Relaxed structures: Ta2Nb7

Hydrostatic pressure was applied to Ta2Nb7. The atoms and the lattice relaxed at each pressure.

Ta2Nb7 (C2/m), relaxed in r2SCAN (doubtful: the k-mesh, or the interpolation on it, may be too coarse):
{"group": "C2/m", "cell": {"a": 13.738, "b": 4.659, "c": 5.442, "beta": 111.29}, "sites": [["Nb", "2a", 0, 0, 0], ["Nb", "4i", 0.0536, 0.5, 0.7762], ["Nb", "4i", 0.1658, 0.5, 0.3307], ["Nb", "4i", 0.2248, 0, 0.1199], ["Ta", "4i", 0.1119, 0, 0.5601]]}

Ta2Nb7 (C2/m), relaxed in r2SCAN+rVV10 (doubtful: the k-mesh, or the interpolation on it, may be too coarse):
{"group": "C2/m", "cell": {"a": 13.675, "b": 4.645, "c": 5.434, "beta": 111.23}, "sites": [["Nb", "2a", 0, 0, 0], ["Nb", "4i", 0.0536, 0.5, 0.7762], ["Nb", "4i", 0.1658, 0.5, 0.3306], ["Nb", "4i", 0.2247, 0, 0.1198], ["Ta", "4i", 0.112, 0, 0.5601]]}

Ta2Nb7 (C2/m), at 2 GPa, relaxed in r2SCAN+rVV10 (doubtful: the k-mesh, or the interpolation on it, may be too coarse):
{"group": "C2/m", "cell": {"a": 13.624, "b": 4.63, "c": 5.413, "beta": 111.21}, "sites": [["Nb", "2a", 0, 0, 0], ["Nb", "4i", 0.0537, 0.5, 0.7763], ["Nb", "4i", 0.1657, 0.5, 0.3306], ["Nb", "4i", 0.2247, 0, 0.1199], ["Ta", "4i", 0.112, 0, 0.5603]]}

Ta2Nb7 (C2/m), at 4 GPa, relaxed in r2SCAN (doubtful: the k-mesh, or the interpolation on it, may be too coarse):
{"group": "C2/m", "cell": {"a": 13.636, "b": 4.63, "c": 5.4, "beta": 111.24}, "sites": [["Nb", "2a", 0, 0, 0], ["Nb", "4i", 0.0537, 0.5, 0.7764], ["Nb", "4i", 0.1658, 0.5, 0.3305], ["Nb", "4i", 0.2248, 0, 0.1201], ["Ta", "4i", 0.112, 0, 0.5604]]}

Ta2Nb7 (C2/m), at 4 GPa, relaxed in PBEsol (doubtful: the k-mesh, or the interpolation on it, may be too coarse):
{"group": "C2/m", "cell": {"a": 13.429, "b": 4.601, "c": 5.37, "beta": 111.16}, "sites": [["Nb", "2a", 0, 0, 0], ["Nb", "4i", 0.0541, 0.5, 0.7767], ["Nb", "4i", 0.1657, 0.5, 0.3305], ["Nb", "4i", 0.2242, 0, 0.1183], ["Ta", "4i", 0.1121, 0, 0.5595]]}

Ta2Nb7 (C2/m), at 4 GPa, relaxed in r2SCAN+rVV10 (doubtful: the k-mesh, or the interpolation on it, may be too coarse):
{"group": "C2/m", "cell": {"a": 13.571, "b": 4.616, "c": 5.394, "beta": 111.19}, "sites": [["Nb", "2a", 0, 0, 0], ["Nb", "4i", 0.0537, 0.5, 0.7764], ["Nb", "4i", 0.1657, 0.5, 0.3304], ["Nb", "4i", 0.2247, 0, 0.1199], ["Ta", "4i", 0.112, 0, 0.5603]]}

Ta2Nb7 (C2/m), at 4 GPa, relaxed in HSE12s (doubtful: the k-mesh, or the interpolation on it, may be too coarse):
{"group": "C2/m", "cell": {"a": 13.652, "b": 4.631, "c": 5.368, "beta": 111.58}, "sites": [["Nb", "2a", 0, 0, 0], ["Nb", "4i", 0.0532, 0.5, 0.7768], ["Nb", "4i", 0.1654, 0.5, 0.3297], ["Nb", "4i", 0.2257, 0, 0.1236], ["Ta", "4i", 0.1125, 0, 0.5629]]}

Ta2Nb7 (C2/m), at 4 GPa, relaxed in HSE06 (doubtful: the k-mesh, or the interpolation on it, may be too coarse):
{"group": "C2/m", "cell": {"a": 13.645, "b": 4.628, "c": 5.369, "beta": 111.52}, "sites": [["Nb", "2a", 0, 0, 0], ["Nb", "4i", 0.0532, 0.5, 0.7769], ["Nb", "4i", 0.1654, 0.5, 0.3298], ["Nb", "4i", 0.2257, 0, 0.1238], ["Ta", "4i", 0.1125, 0, 0.5633]]}

Ta2Nb7 (C2/m), at 6 GPa, relaxed in r2SCAN (doubtful: the k-mesh, or the interpolation on it, may be too coarse):
{"group": "C2/m", "cell": {"a": 13.584, "b": 4.616, "c": 5.381, "beta": 111.22}, "sites": [["Nb", "2a", 0, 0, 0], ["Nb", "4i", 0.0537, 0.5, 0.7764], ["Nb", "4i", 0.1657, 0.5, 0.3303], ["Nb", "4i", 0.2248, 0, 0.1201], ["Ta", "4i", 0.112, 0, 0.5604]]}

Ta2Nb7 (C2/m), at 6 GPa, relaxed in PBEsol (doubtful: the k-mesh, or the interpolation on it, may be too coarse):
{"group": "C2/m", "cell": {"a": 13.375, "b": 4.588, "c": 5.355, "beta": 111.2}, "sites": [["Nb", "2a", 0, 0, 0], ["Nb", "4i", 0.0541, 0.5, 0.7768], ["Nb", "4i", 0.1657, 0.5, 0.3305], ["Nb", "4i", 0.2242, 0, 0.1183], ["Ta", "4i", 0.1121, 0, 0.5595]]}

Ta2Nb7 (C2/m), at 6 GPa, relaxed in r2SCAN+rVV10 (doubtful: the k-mesh, or the interpolation on it, may be too coarse):
{"group": "C2/m", "cell": {"a": 13.519, "b": 4.603, "c": 5.376, "beta": 111.16}, "sites": [["Nb", "2a", 0, 0, 0], ["Nb", "4i", 0.0537, 0.5, 0.7764], ["Nb", "4i", 0.1656, 0.5, 0.3303], ["Nb", "4i", 0.2247, 0, 0.1199], ["Ta", "4i", 0.1121, 0, 0.5604]]}

Ta2Nb7 (C2/m), at 6 GPa, relaxed in HSE12s (doubtful: the k-mesh, or the interpolation on it, may be too coarse):
{"group": "C2/m", "cell": {"a": 13.608, "b": 4.613, "c": 5.352, "beta": 111.52}, "sites": [["Nb", "2a", 0, 0, 0], ["Nb", "4i", 0.0532, 0.5, 0.7769], ["Nb", "4i", 0.1654, 0.5, 0.3295], ["Nb", "4i", 0.2256, 0, 0.1235], ["Ta", "4i", 0.1126, 0, 0.5629]]}

Ta2Nb7 (C2/m), at 6 GPa, relaxed in HSE06 (doubtful: the k-mesh, or the interpolation on it, may be too coarse):
{"group": "C2/m", "cell": {"a": 13.602, "b": 4.611, "c": 5.352, "beta": 111.46}, "sites": [["Nb", "2a", 0, 0, 0], ["Nb", "4i", 0.0533, 0.5, 0.777], ["Nb", "4i", 0.1653, 0.5, 0.3296], ["Nb", "4i", 0.2256, 0, 0.1238], ["Ta", "4i", 0.1125, 0, 0.5633]]}

Ta2Nb7 (C2/m), at 8 GPa, relaxed in r2SCAN (doubtful: the k-mesh, or the interpolation on it, may be too coarse):
{"group": "C2/m", "cell": {"a": 13.531, "b": 4.603, "c": 5.365, "beta": 111.2}, "sites": [["Nb", "2a", 0, 0, 0], ["Nb", "4i", 0.0538, 0.5, 0.7765], ["Nb", "4i", 0.1657, 0.5, 0.3302], ["Nb", "4i", 0.2247, 0, 0.1201], ["Ta", "4i", 0.1121, 0, 0.5605]]}

Ta2Nb7 (C2/m), at 8 GPa, relaxed in PBEsol (doubtful: the k-mesh, or the interpolation on it, may be too coarse):
{"group": "C2/m", "cell": {"a": 13.322, "b": 4.577, "c": 5.34, "beta": 111.23}, "sites": [["Nb", "2a", 0, 0, 0], ["Nb", "4i", 0.0541, 0.5, 0.7769], ["Nb", "4i", 0.1656, 0.5, 0.3304], ["Nb", "4i", 0.2242, 0, 0.1183], ["Ta", "4i", 0.1121, 0, 0.5595]]}

Ta2Nb7 (C2/m), at 8 GPa, relaxed in r2SCAN+rVV10 (doubtful: the k-mesh, or the interpolation on it, may be too coarse):
{"group": "C2/m", "cell": {"a": 13.469, "b": 4.59, "c": 5.358, "beta": 111.15}, "sites": [["Nb", "2a", 0, 0, 0], ["Nb", "4i", 0.0538, 0.5, 0.7765], ["Nb", "4i", 0.1656, 0.5, 0.3303], ["Nb", "4i", 0.2247, 0, 0.1199], ["Ta", "4i", 0.1121, 0, 0.5604]]}

Ta2Nb7 (C2/m), at 8 GPa, relaxed in HSE12s (doubtful: the k-mesh, or the interpolation on it, may be too coarse):
{"group": "C2/m", "cell": {"a": 13.565, "b": 4.597, "c": 5.335, "beta": 111.47}, "sites": [["Nb", "2a", 0, 0, 0], ["Nb", "4i", 0.0533, 0.5, 0.777], ["Nb", "4i", 0.1653, 0.5, 0.3294], ["Nb", "4i", 0.2256, 0, 0.1235], ["Ta", "4i", 0.1126, 0, 0.5628]]}

Ta2Nb7 (C2/m), at 8 GPa, relaxed in HSE06 (doubtful: the k-mesh, or the interpolation on it, may be too coarse):
{"group": "C2/m", "cell": {"a": 13.557, "b": 4.595, "c": 5.335, "beta": 111.42}, "sites": [["Nb", "2a", 0, 0, 0], ["Nb", "4i", 0.0533, 0.5, 0.7771], ["Nb", "4i", 0.1653, 0.5, 0.3295], ["Nb", "4i", 0.2256, 0, 0.1238], ["Ta", "4i", 0.1126, 0, 0.5633]]}
